Relaxed structures: amorphous SiO2/HfO2 with an oxide layer of 50% Lu and 50% Zr

Each slab has the added oxide between SiO2 below and HfO2 above. Learned potentials melted, quenched and relaxed it. DFT then relaxed only its middle, for up to 12 steps.

A slab (Hf24Lu4O110Si24Zr4), relaxed in r2SCAN:
166
Lattice="10.5 0 0 0 10.5 0 0 0 30" pbc="T T F"
O 2.996 5.014 5.434
O 5.366 3.873 5.835
O 5.246 6.572 5.775
Si 4.455 5.193 6.137
O 0.257 4.085 6.399
O 7.318 8.254 6.37
Si 1.819 4.564 6.502
O 7.016 1.911 6.574
O 10.146 8.079 6.724
Si 5.887 7.631 6.86
O 3.101 0.407 6.955
O 2.465 3.141 7.023
Si 5.922 2.995 7.095
O 4.772 8.794 7.113
O 1.563 6.036 7.165
Si 8.675 8.676 7.208
O 8.685 10.321 7.256
O 2.119 8.527 7.542
Si 8.118 1.306 7.608
Si 0.922 7.451 7.604
Si 3.167 1.871 7.703
O 9.255 2.443 7.719
Si 3.418 9.474 7.689
O 4.248 5.209 7.795
O 4.739 2.2 7.852
Si 10.026 3.853 7.852
O 6.521 4.073 8.186
O 6.17 6.789 8.233
O 9.201 5.213 8.253
O 8.483 7.932 8.633
Si 5.619 5.339 8.706
O 7.323 1.287 9.023
O 0.644 3.569 9.006
O 0.328 7.123 9.098
O 2.486 1.594 9.159
Si 9.276 6.598 9.152
O 3.622 9.763 9.291
Si 1.793 3.053 9.96
O 9.587 0.706 10.233
O 5.191 5.343 10.236
O 2.874 4.15 10.257
Si 2.941 0.211 10.396
Si 7.978 0.923 10.473
O 8.837 6.21 10.621
O 1.451 10.338 10.953
O 1.19 2.304 11.202
O 7.181 10.249 11.235
Si 0.291 0.942 11.322
Si 4.122 4.603 11.266
O 3.978 0.669 11.449
O 7.754 2.181 11.511
O 4.794 3.312 11.868
O 9.579 4.048 12.025
Si 8.692 5.46 12.064
O 7.205 5.059 12.382
O 3.668 5.715 12.353
Lu 5.533 1.528 12.549
Si 8.948 2.665 12.576
O 9.986 1.38 12.656
O 6.619 8.102 12.691
O 9.07 9.118 12.692
Si 7.452 9.44 12.719
O 9.3 6.451 13.184
Lu 5.788 6.304 13.294
O 0.958 7.883 13.261
Si 9.859 7.958 13.579
O 6.904 0.093 13.777
Hf 2.364 6.662 13.934
O 8.26 2.782 13.992
O 4.225 7.512 14.202
O 4.661 1.371 14.522
O 1.482 5.077 14.58
O 4.846 4.004 14.722
O 9.449 8.171 15.098
Si 4.12 2.705 15.361
O 6.495 6.482 15.368
Si 8.635 2.969 15.575
O 2.618 2.865 15.836
Zr 6.226 0.609 15.886
O 10.2 2.85 15.91
O 8.107 4.446 15.935
O 2.406 7.252 15.889
Zr 4.858 7.645 16.083
Lu 8.585 6.645 16.173
O 7.776 1.79 16.262
Hf 1.109 4.15 16.296
O 6.14 9.239 16.255
Lu 6.031 4.516 16.415
O 5.059 2.372 16.717
O 10.402 5.728 16.924
O 4.521 5.878 16.993
Si 2.209 8.116 17.232
O 3.62 8.999 17.21
O 0.862 8.928 17.362
O 8.197 6.935 18.292
O 6.028 0.543 18.409
O 0.805 3.842 18.455
O 5.979 4.177 18.578
O 2.59 7.167 18.556
O 8.79 0.587 18.688
O 0.792 0.743 18.684
O 3.456 4.004 18.737
O 5.546 7.63 18.666
O 3.515 0.699 18.766
O 8.713 3.919 18.776
Zr 4.749 2.338 18.925
Hf 9.921 5.641 18.933
Hf 10.185 9.516 18.919
Hf 4.728 9.504 18.984
Hf 10 2.274 19.118
Zr 4.582 5.804 19.051
O 10.481 7.531 19.33
Hf 7.379 0.514 20.14
Hf 7.275 7.505 20.087
Hf 2.129 0.628 20.229
Hf 2.089 3.982 20.227
Hf 7.306 4.083 20.22
O 6.207 2.281 20.329
O 0.835 5.559 20.444
Hf 1.714 7.452 20.365
O 6.216 9.343 20.384
O 6.122 5.828 20.451
O 8.691 9.223 20.507
O 0.972 9.435 20.466
O 0.897 2.343 20.587
O 8.627 5.785 20.647
O 3.465 9.26 20.566
O 8.705 2.244 20.699
O 3.48 2.327 20.69
O 3.335 5.828 20.687
O 2.292 0.545 22.336
O 7.543 0.545 22.326
O 2.293 4.024 22.335
O 7.544 4.022 22.327
O 2.306 7.533 22.331
O 7.557 7.534 22.322
O 4.821 0.535 22.531
O 10.073 0.536 22.532
O 4.822 4.029 22.531
O 10.074 4.029 22.532
O 4.832 7.533 22.519
O 10.084 7.532 22.522
Hf 3.705 2.283 22.822
Hf 8.957 2.281 22.815
Hf 3.717 5.781 22.813
Hf 8.97 5.78 22.809
Hf 3.717 9.283 22.815
Hf 8.97 9.282 22.807
Hf 1.047 0.533 23.923
Hf 6.3 0.534 23.914
Hf 1.049 4.028 23.922
Hf 6.3 4.029 23.915
Hf 1.055 7.531 23.916
Hf 6.307 7.532 23.907
O 2.343 2.284 24.304
O 5.152 2.283 24.344
O 7.594 2.283 24.295
O 10.399 2.281 24.345
O 2.351 5.781 24.286
O 5.162 5.786 24.335
O 7.602 5.781 24.277
O 10.41 5.785 24.34
O 2.351 9.284 24.287
O 5.163 9.28 24.337
O 7.602 9.285 24.276
O 10.409 9.279 24.338

A slab (Hf24Lu4O110Si24Zr4), relaxed in r2SCAN:
166
Lattice="10.5 0 0 0 10.5 0 0 0 29" pbc="T T F"
O 10.183 8.895 5.06
O 0.717 1.18 5.283
O 9.416 6.224 5.331
O 10.373 3.712 5.409
O 7.665 4.291 5.681
O 4.187 0.811 5.778
O 5.076 3.48 5.823
Si 9.2 7.764 5.826
Si 0.645 10.102 5.755
O 7.568 8.087 5.88
O 2.205 9.547 5.911
O 2.51 2.918 5.96
Si 9.216 4.729 5.985
Si 0.905 2.618 6.086
O 4.89 8.663 6.233
Si 3.995 2.358 6.352
Si 6.223 4.49 6.428
O 5.842 6.102 6.39
Si 3.746 9.859 6.451
Si 6.169 7.696 6.689
O 10.27 10.38 7.088
O 9.73 7.758 7.361
O 9.373 4.705 7.615
O 0.59 2.769 7.706
O 4.166 2.169 7.972
O 6.368 3.982 7.956
Si 9.988 9.17 8.102
O 3.679 10.112 8.072
O 6.127 0.39 8.253
O 6.428 7.874 8.312
Si 10.389 3.931 8.627
Si 4.596 0.791 8.734
O 0.977 9.071 8.722
O 8.571 9.499 8.779
Si 7.293 10.315 9.341
Si 6.268 4.72 9.447
O 0.7 5.004 9.509
O 2.762 7.058 9.496
O 9.493 3.125 9.775
O 4.675 5.093 9.753
O 7.048 6.116 9.854
Si 6.454 7.658 9.896
Si 1.655 8.188 9.937
O 7.821 1.124 10.081
O 4.462 1.013 10.285
O 6.939 3.609 10.392
Si 3.946 6.399 10.401
O 6.859 9.155 10.427
Si 8.187 2.6 10.591
O 5.012 7.573 10.585
O 0.573 7.286 10.777
Si 0.243 5.695 10.924
O 2.334 9.29 10.908
O 2.514 2.773 11.147
Si 3.866 1.898 11.495
O 9.252 5.517 11.469
O 3.463 6.178 11.96
O 4.851 2.993 12.051
O 1.093 4.903 12.099
O 8.34 2.411 12.212
Si 1.769 3.418 12.436
Si 2.685 9.767 12.404
O 3.427 0.702 12.528
O 7.16 6.964 12.712
O 0.794 2.314 13.03
O 3.739 8.647 13.084
Zr 8.538 5.58 13.323
Si 3.671 7.037 13.327
O 1.473 9.736 13.438
Si 7.495 2.399 13.617
O 2.668 4.006 13.712
O 7.155 4.021 13.824
O 6.082 1.658 13.874
Lu 4.944 3.885 13.864
O 5.033 6.469 14.083
Si 6.495 7.379 14.127
O 10.052 6.791 14.169
O 9.843 4.227 14.339
O 2.472 6.903 14.416
O 6.18 8.886 14.476
Zr 1.014 5.305 14.613
O 8.361 1.635 14.777
Lu 10.401 2.126 14.845
O 7.6 6.684 15.146
Lu 2.312 9.14 15.192
Lu 6.359 0.199 15.426
O 4.497 2.998 15.706
O 1.338 0.713 15.896
O 1.324 3.491 16.019
Zr 9.408 7.577 16.003
O 4.109 10.448 16.14
Zr 2.973 2.004 16.269
O 0.53 8.807 16.279
O 8.295 9.322 16.411
O 0.562 5.998 16.453
O 8.894 6.56 17.747
O 6.337 0.787 17.812
Hf 1.127 4.574 17.759
Hf 0.825 10.257 17.773
O 9.647 0.987 17.884
O 2.941 3.379 17.883
O 6.242 3.516 17.945
O 2.699 0.899 18.046
O 9.658 3.876 17.961
O 2.875 5.879 17.959
O 6.095 6.002 18.029
O 6.076 8.845 17.979
O 2.475 8.863 18.174
Hf 7.843 4.755 18.316
Hf 4.371 9.94 18.255
Hf 7.954 9.927 18.291
Hf 4.554 4.651 18.383
O 10.013 9.019 18.72
Hf 6.265 2.073 19.448
Hf 2.736 7.237 19.413
Hf 9.729 2.242 19.466
Hf 9.501 7.313 19.531
Hf 6.108 7.422 19.466
Hf 2.678 2.166 19.603
O 1.02 3.361 19.553
O 4.367 8.46 19.735
O 4.505 3.25 19.835
O 7.953 3.277 19.751
O 0.858 6.342 19.756
O 7.813 8.496 19.766
O 4.498 0.704 19.888
O 0.936 0.785 19.908
O 7.943 0.768 19.95
O 7.909 5.93 19.992
O 4.404 5.957 19.982
O 2.669 1.894 21.62
O 6.169 1.892 21.62
O 9.675 1.896 21.621
O 2.668 7.144 21.618
O 6.172 7.14 21.616
O 9.68 7.146 21.619
O 2.666 4.616 21.816
O 6.168 4.614 21.813
O 9.669 4.617 21.813
O 2.67 9.867 21.819
O 6.169 9.864 21.814
O 9.671 9.867 21.818
Hf 0.92 0.482 22.106
Hf 4.419 0.48 22.105
Hf 7.919 0.478 22.105
Hf 0.918 5.733 22.102
Hf 4.417 5.729 22.098
Hf 7.918 5.729 22.101
Hf 2.665 3.144 23.205
Hf 6.166 3.142 23.205
Hf 9.669 3.146 23.205
Hf 2.67 8.393 23.205
Hf 6.169 8.39 23.203
Hf 9.672 8.395 23.207
O 4.417 1.847 23.578
O 7.915 1.847 23.576
O 0.919 1.852 23.578
O 0.915 4.294 23.631
O 4.417 4.288 23.626
O 7.917 4.29 23.627
O 0.919 7.1 23.579
O 4.42 7.095 23.572
O 7.92 7.097 23.572
O 0.921 9.542 23.635
O 4.421 9.537 23.63
O 7.918 9.539 23.631

A slab (Hf24Lu4O110Si24Zr4), relaxed in r2SCAN:
166
Lattice="10.5 0 0 0 10.5 0 0 0 29" pbc="T T F"
O 1.71 0.561 5.113
O 2.025 3.406 5.24
O 2.77 6.049 5.502
O 9.518 6.581 5.492
O 8.828 3.955 5.551
O 4.935 7.755 5.615
O 2.35 8.626 5.62
O 10.242 9.147 5.586
Si 1.447 2 5.833
O 10.325 1.927 5.956
Si 1.227 9.735 5.956
O 7.623 1.511 6.061
Si 3.375 7.465 6.071
Si 2.111 4.739 6.216
O 7.717 8.217 6.167
Si 8.882 2.516 6.328
Si 9.522 5.212 6.335
Si 9.323 7.994 6.275
Si 6.15 8.318 6.587
O 0.576 4.932 6.715
O 5.924 9.937 6.679
Si 6.875 0.625 7.227
O 2.175 1.933 7.291
O 3.033 4.495 7.512
O 1.116 10.161 7.545
O 8.635 5.38 7.703
O 3.365 7.484 7.696
O 9.944 7.774 7.781
O 8.842 2.826 7.926
O 5.944 7.46 7.967
O 8.086 10.448 8.072
O 5.98 1.523 8.219
Si 1.67 0.915 8.443
Si 8.258 4.146 8.678
Si 4.543 7.228 8.785
O 6.67 3.954 8.901
O 0.142 1.277 9.009
Si 3.431 4.441 9.091
Si 9.22 0.497 9.221
Si 5.795 2.662 9.348
O 4.265 3.091 9.283
Si 9.822 8.057 9.319
O 4.363 5.749 9.411
O 2.622 0.541 9.636
O 4.304 8.426 9.794
O 9.68 9.516 9.824
O 9.054 4.324 10.059
O 2.291 4.344 10.236
O 9.905 6.883 10.316
O 8.449 1.278 10.352
O 6.169 2.275 10.854
Si 2.76 0.538 11.284
Si 4.565 8.785 11.366
O 6.145 8.572 11.54
Si 7.546 1.801 11.603
Si 9.497 4.02 11.598
O 4.186 10.358 11.566
O 2.733 2.084 11.7
O 0.433 3.307 11.686
Si 2.036 3.541 11.68
Si 9.741 6.991 12.035
O 1.595 10.196 11.999
O 8.332 3.097 12.217
O 8.38 7.743 12.242
O 3.658 7.818 12.245
O 0.563 7.818 12.348
O 9.669 5.418 12.439
O 7.268 0.707 12.678
Si 6.844 7.78 12.804
O 2.682 4.347 12.914
O 6.228 6.307 12.949
Lu 4.174 6 13.015
Si 0.926 9.23 13.144
O 10.075 9.913 13.727
O 6.668 8.715 14.096
O 1.745 8.816 14.463
Zr 7.063 0.137 14.586
O 9.541 7.283 14.847
O 3.537 6.059 14.921
O 0.434 3.483 15.065
O 8.085 1.932 15.182
O 5.578 1.182 15.274
Lu 2.569 4.2 15.373
Lu 9.755 5.377 15.56
Zr 9.998 9.029 15.593
Zr 9.849 2.155 16.112
Lu 2.538 7.551 16.055
Zr 6.385 2.804 16.232
O 4.706 3.916 16.163
O 1.262 5.669 16.248
O 8.229 9.913 16.171
O 7.961 4.381 16.267
O 0.504 0.534 16.365
O 0.826 8.359 16.943
O 10.078 3.739 17.726
O 3.135 8.982 17.729
O 2.643 3.795 17.779
O 6.186 1.212 17.891
O 8.987 1.542 17.881
O 9.657 6.295 17.946
O 6.261 6.207 18.015
O 2.983 6.33 17.988
O 6.205 9.089 17.987
O 2.911 0.99 18.057
O 6.332 3.729 18.102
Hf 1.284 10.105 18.064
Hf 4.551 4.895 18.179
Hf 7.984 5.029 18.301
Hf 1.075 5.085 18.278
O 9.774 9.504 18.345
Hf 7.929 10.245 18.268
Hf 4.603 10.266 18.411
Hf 2.695 2.416 19.469
Hf 9.798 2.439 19.515
Hf 6.283 7.61 19.512
Hf 9.826 7.764 19.493
Hf 6.315 2.37 19.616
O 4.443 3.506 19.645
Hf 2.905 7.637 19.557
O 7.987 8.725 19.725
O 1.228 8.772 19.677
O 0.925 1.025 19.754
O 1.036 3.593 19.781
O 8.127 3.583 19.751
O 1.041 6.295 19.917
O 4.542 8.818 19.868
O 4.626 1.008 20.016
O 7.9 0.974 20.013
O 4.557 6.208 19.975
O 8.015 6.268 19.977
O 2.773 2.137 21.64
O 6.273 2.144 21.645
O 9.767 2.141 21.634
O 2.781 7.385 21.635
O 6.288 7.392 21.639
O 9.772 7.387 21.63
O 2.778 4.858 21.836
O 6.277 4.864 21.842
O 9.777 4.858 21.832
O 2.78 10.11 21.827
O 6.278 10.114 21.835
O 9.774 10.113 21.824
Hf 1.026 0.725 22.113
Hf 4.528 0.728 22.126
Hf 8.026 0.732 22.119
Hf 1.027 5.971 22.117
Hf 4.528 5.976 22.125
Hf 8.03 5.98 22.121
Hf 2.773 3.387 23.228
Hf 6.275 3.394 23.232
Hf 9.773 3.388 23.224
Hf 2.779 8.639 23.218
Hf 6.283 8.642 23.224
Hf 9.778 8.64 23.214
O 1.018 2.091 23.589
O 4.521 2.094 23.602
O 8.026 2.099 23.597
O 1.027 7.344 23.584
O 4.533 7.345 23.594
O 8.037 7.348 23.596
O 1.029 9.785 23.639
O 4.528 9.785 23.648
O 8.031 9.792 23.646
O 1.025 4.535 23.651
O 4.522 4.537 23.656
O 8.027 4.542 23.653

A slab (Hf24Lu4O110Si24Zr4), relaxed in r2SCAN:
166
Lattice="10.5 0 0 0 10.5 0 0 0 29" pbc="T T F"
O 8.546 9.016 5.057
O 9.991 1.163 5.254
O 8.214 6.169 5.287
O 1.482 3.083 5.683
O 9.409 3.753 5.7
Si 7.879 7.685 5.821
Si 9.007 10.452 5.809
O 6.736 4.058 5.883
O 7.59 0.715 6.026
Si 10.462 2.546 6.043
O 2.165 5.665 5.966
O 6.249 7.796 5.976
Si 8.198 4.75 6.13
O 4.088 3.887 6.303
O 3.49 7.952 6.27
Si 2.477 4.132 6.451
O 5.176 10.099 6.492
Si 4.969 8.501 6.714
Si 5.566 3.624 6.931
Si 2.273 7.023 6.864
O 0.841 7.789 6.913
Si 6.334 0.602 7.044
O 9.816 9.944 7.134
O 5.664 2.043 7.244
O 8.616 7.689 7.258
O 10.492 2.224 7.626
Si 10.016 8.405 7.635
O 8.33 4.993 7.747
O 2.137 4.033 8.036
O 5.89 4.426 8.33
O 4.992 8.235 8.303
O 6.987 0.029 8.409
O 2.608 6.528 8.389
Si 7.31 4.896 9.011
Si 0.379 2.597 9.197
Si 1.997 5.104 9.24
O 10.302 8.031 9.154
O 2.807 9.673 9.454
O 0.544 4.204 9.644
O 1.565 1.552 9.725
Si 4.221 8.844 9.653
O 7.383 6.28 9.866
O 9.584 1.994 9.987
O 7.62 3.672 10.018
Si 6.805 10.278 9.957
O 5.191 10.145 10.241
O 7.473 8.895 10.367
Si 1.867 0.125 10.458
O 2.802 5.242 10.562
Si 8.242 2.389 10.747
Si 0.153 8.234 10.694
O 7.244 1.073 10.817
O 0.474 9.821 10.796
O 4.222 7.895 10.909
Si 7.711 7.411 10.989
O 9.321 7.527 11.396
O 1.2 7.351 11.527
O 2.595 0.21 11.922
Lu 3.164 6.582 12.125
Lu 4.654 0.367 12.322
O 8.515 2.735 12.29
O 5.496 5.007 12.269
O 7.088 7.208 12.426
O 4.831 2.348 12.614
O 0.539 3.501 12.802
O 3.118 4.39 12.909
Si 4.678 3.855 13.074
O 8.916 5.21 13.134
Si 9.465 3.667 13.189
Hf 10.275 6.954 13.365
O 10.114 8.927 13.628
Si 1.747 4.079 13.748
Zr 6.713 5.726 13.774
O 2.219 7.804 13.975
O 4.775 9.68 13.988
Lu 1.441 9.86 14.038
O 1.173 5.577 14.059
O 0.707 1.25 14.499
O 5.489 7.118 14.521
O 5.217 4.172 14.584
O 9.274 3.178 14.735
O 2.296 3.29 15.009
Si 5.531 8.692 15.004
O 9.496 6.936 15.173
Si 10.031 1.788 15.434
O 7.049 9.123 15.41
O 9.026 0.558 15.636
O 7.329 5.49 15.748
Zr 9.165 9.05 15.732
Hf 1.982 6.911 15.825
O 3.574 5.774 16.073
O 0.832 9.044 16.102
Hf 3.767 3.684 16.309
Zr 9.173 4.924 16.52
O 4.909 8.539 16.511
O 5.034 2.195 16.604
O 0.721 5.586 16.649
O 10.405 2.603 16.786
Lu 5.592 6.28 16.902
O 8.575 8.743 17.579
O 7.94 3.7 17.761
O 2.152 7.505 17.754
Hf 6.447 9.33 17.765
O 2.527 3.486 17.875
O 2.293 0.616 18.029
O 7.31 0.741 18.001
O 4.978 4.504 18.05
Zr 6.251 2.495 18.121
O 9.166 6.02 18.126
Hf 1.231 9.32 18.32
O 6.559 7.423 18.38
O 10.295 0.224 18.543
Hf 0.881 2.182 18.528
Hf 0.89 6.125 18.658
O 0.172 4.229 18.928
O 5.032 10.001 18.916
O 10.496 7.844 19.281
Hf 8.413 7.495 19.434
O 4.782 2.279 19.521
Hf 3.577 0.525 19.633
Hf 8.628 0.654 19.595
Hf 3.549 3.948 19.58
Hf 8.798 4.005 19.644
O 9.903 2.217 19.908
O 7.448 2.391 20.039
O 2.323 5.563 19.959
O 7.685 9.344 20.012
O 2.243 9.483 20.038
O 2.281 2.329 20.11
O 7.737 5.706 20.161
O 3.508 0.53 21.733
O 8.76 0.532 21.741
O 3.506 4.034 21.735
O 8.757 4.035 21.741
O 3.508 7.533 21.733
O 8.759 7.531 21.74
O 0.98 0.537 21.932
O 6.232 0.539 21.932
O 0.978 4.037 21.93
O 6.231 4.038 21.933
O 0.981 7.536 21.931
O 6.233 7.538 21.934
Hf 2.094 2.288 22.217
Hf 7.346 2.288 22.224
Hf 2.095 5.787 22.218
Hf 7.347 5.788 22.226
Hf 2.096 9.287 22.218
Hf 7.348 9.288 22.225
Hf 4.759 0.536 23.318
Hf 10.012 0.536 23.325
Hf 4.759 4.037 23.319
Hf 10.012 4.036 23.324
Hf 4.759 7.537 23.319
Hf 10.011 7.536 23.324
O 0.657 2.288 23.745
O 3.464 2.285 23.688
O 5.905 2.287 23.746
O 8.716 2.288 23.697
O 0.659 5.786 23.744
O 3.466 5.788 23.689
O 5.906 5.787 23.747
O 8.717 5.788 23.7
O 0.658 9.288 23.744
O 3.466 9.285 23.691
O 5.906 9.289 23.746
O 8.718 9.284 23.698

A slab (Hf24Lu4O110Si24Zr4), relaxed in r2SCAN:
166
Lattice="10.5 0 0 0 10.5 0 0 0 29" pbc="T T F"
O 1.194 2.421 5.211
O 9.444 0.815 5.57
O 3.773 2.955 5.636
O 1.853 4.984 5.593
O 1.628 7.661 5.689
O 5.391 8.342 5.845
Si 2.246 3.444 5.929
O 3.962 6.274 5.915
O 7.312 9.922 5.87
O 5.031 0.62 5.985
Si 0.433 1.247 6.033
O 1.341 10.381 5.99
O 9.752 8.802 6.159
Si 2.404 6.354 6.284
O 6.418 5.698 6.416
Si 0.856 8.887 6.427
Si 8.786 10.09 6.422
Si 4.861 2.137 6.543
Si 5.823 9.786 6.458
O 6.269 3.005 6.555
Si 5.295 6.881 6.558
Si 6.443 4.4 7.408
O 0.125 1.775 7.536
O 2.088 3.343 7.527
O 2.34 6.485 7.913
O 1.108 8.76 8.025
O 8.699 10.322 8.038
O 4.353 1.982 8.094
O 5.719 9.681 8.087
O 5.27 7.155 8.16
O 5.158 4.375 8.403
O 7.704 4.504 8.439
Si 0.986 2.712 8.516
Si 1.553 7.498 8.926
Si 5.941 8.342 9.016
Si 4.946 2.974 9.243
O 0.121 3.906 9.163
O 7.504 8.335 9.291
Si 8.992 4.312 9.472
Si 8.521 9.615 9.473
O 1.531 1.768 9.75
O 0.468 6.613 9.671
O 6.263 2.192 9.784
O 9.665 8.697 10.135
O 8.776 5.764 10.166
O 2.428 8.147 10.166
O 8.115 0.369 10.411
O 8.598 3.048 10.405
O 5.211 8.407 10.423
Si 9.665 7.083 10.541
O 4.138 3.354 10.563
Si 7.556 1.869 10.69
Si 1.406 1.286 11.308
O 1.9 4.461 11.394
O 1.404 10.176 11.503
Si 2.305 8.822 11.644
Si 3.088 3.508 11.779
O 0.132 1.96 12.02
Si 5.211 8.841 11.953
O 2.673 1.924 12.149
O 9.828 7.041 12.109
O 6.172 10.094 12.213
O 7.19 1.944 12.298
O 3.721 9.404 12.277
Lu 0.905 5.828 12.643
O 2.061 7.69 12.794
O 9.581 4.277 12.947
O 5.453 7.572 12.9
Si 6.395 0.828 13.218
O 3.765 3.934 13.193
Si 10.365 2.901 13.325
O 7.028 5.744 13.349
O 5.191 1.756 13.822
Lu 5.827 4.039 13.822
O 1.204 3.516 14.098
O 9.537 2.006 14.345
Si 6.284 6.99 14.34
Zr 8.704 5.355 14.518
Lu 3.603 7.905 14.533
O 6.962 0.279 14.619
O 0.16 6.109 14.624
Zr 3.047 2.412 14.761
O 5.064 5.927 14.883
O 7.769 7.086 15.192
O 5.686 8.337 15.173
O 1.669 1.029 15.336
O 9.571 9.574 15.35
O 7.379 3.945 15.379
O 4.879 3.361 15.661
Hf 10.111 0.821 15.791
O 2.673 6.385 15.847
Zr 5.938 1.508 16.027
Zr 0.967 5.001 16.017
O 4.01 1.023 16.114
O 2.828 9.048 16.079
Lu 7.678 9.143 16.096
O 2.557 3.753 16.289
O 9.547 4.536 16.376
O 8.193 1.136 16.592
Hf 4.18 5.074 16.648
Hf 2.474 0.341 17.34
Hf 7.8 4.233 17.496
O 6.11 5.447 17.491
Hf 2.257 7.784 17.526
O 6.115 10.252 17.532
O 0.646 1.583 17.574
O 0.871 6.212 17.682
O 0.925 9.43 17.685
O 6.334 2.529 17.825
O 3.843 6.643 18.135
O 8.625 9.467 18.238
Hf 7.787 0.9 18.524
O 8.769 2.851 18.612
O 4.058 4.224 18.646
O 3.311 9.197 18.602
O 8.597 5.688 18.684
O 3.824 1.134 18.781
Hf 5.084 9.671 19.238
Hf 5.343 5.949 19.302
Hf 0.041 2.309 19.376
Hf 4.965 2.642 19.379
Hf 10.355 5.926 19.393
Hf 10.321 9.611 19.358
O 5.957 7.866 19.745
O 0.784 4.199 19.811
O 0.71 7.76 19.83
O 1.176 0.649 19.911
O 6.232 0.815 19.921
O 9.211 0.783 19.888
O 6.309 4.247 19.939
O 5.027 2.513 21.526
O 10.277 2.514 21.524
O 5.025 6.015 21.524
O 10.275 6.016 21.523
O 5.025 9.513 21.523
O 10.276 9.516 21.522
O 2.305 2.507 21.72
O 7.554 2.508 21.721
O 2.304 6.005 21.72
O 7.554 6.006 21.722
O 2.304 9.507 21.72
O 7.554 9.507 21.719
Hf 1.191 0.757 22.009
Hf 6.441 0.756 22.008
Hf 1.192 4.257 22.008
Hf 6.441 4.258 22.009
Hf 1.192 7.757 22.006
Hf 6.441 7.757 22.008
Hf 3.777 2.506 23.11
Hf 9.028 2.507 23.11
Hf 3.776 6.006 23.109
Hf 9.028 6.007 23.108
Hf 3.777 9.505 23.108
Hf 9.027 9.507 23.109
O 2.632 0.756 23.534
O 5.073 0.758 23.48
O 7.882 0.757 23.533
O 10.323 0.762 23.482
O 2.631 4.255 23.535
O 5.072 4.261 23.481
O 7.882 4.257 23.537
O 10.323 4.262 23.478
O 2.632 7.755 23.532
O 5.072 7.761 23.481
O 7.883 7.757 23.534
O 10.323 7.762 23.479
